Relaxed crystal structures

AgCdAlTe3 (Cc), relaxed in HSE06+D3:
{"group": "Cc", "cell": {"a": 7.584, "b": 13.446, "c": 7.552, "beta": 107.6}, "sites": [["Al", "4a", 0, 0.0801, 0], ["Ag", "4a", -0.0156, 0.4138, -0.0115], ["Cd", "4a", -0.0205, 0.753, -0.0131], ["Te", "4a", 0.3522, 0.0822, 0.1088], ["Te", "4a", 0.3669, 0.4267, 0.1336], ["Te", "4a", 0.3653, 0.739, 0.1018]]}

MgHg2Cd2Te5 (I-4m2), relaxed in HSE06+D3:
{"group": "I-4m2", "cell": {"a": 4.551, "c": 32.061}, "sites": [["Mg", "2a", 0, 0, 0], ["Hg", "4e", 0, 0, 0.1997], ["Cd", "4e", 0, 0, 0.4012], ["Te", "2c", 0, 0.5, 0.25], ["Te", "4f", 0, 0.5, 0.0481], ["Te", "4f", 0, 0.5, 0.6492]]}

MgHg2Cd2Te5 (I-4m2), relaxed in HSEsol:
{"group": "I-4m2", "cell": {"a": 4.581, "c": 32.226}, "sites": [["Mg", "2a", 0, 0, 0], ["Hg", "4e", 0, 0, 0.1998], ["Cd", "4e", 0, 0, 0.4006], ["Te", "2c", 0, 0.5, 0.25], ["Te", "4f", 0, 0.5, 0.0489], ["Te", "4f", 0, 0.5, 0.6495]]}
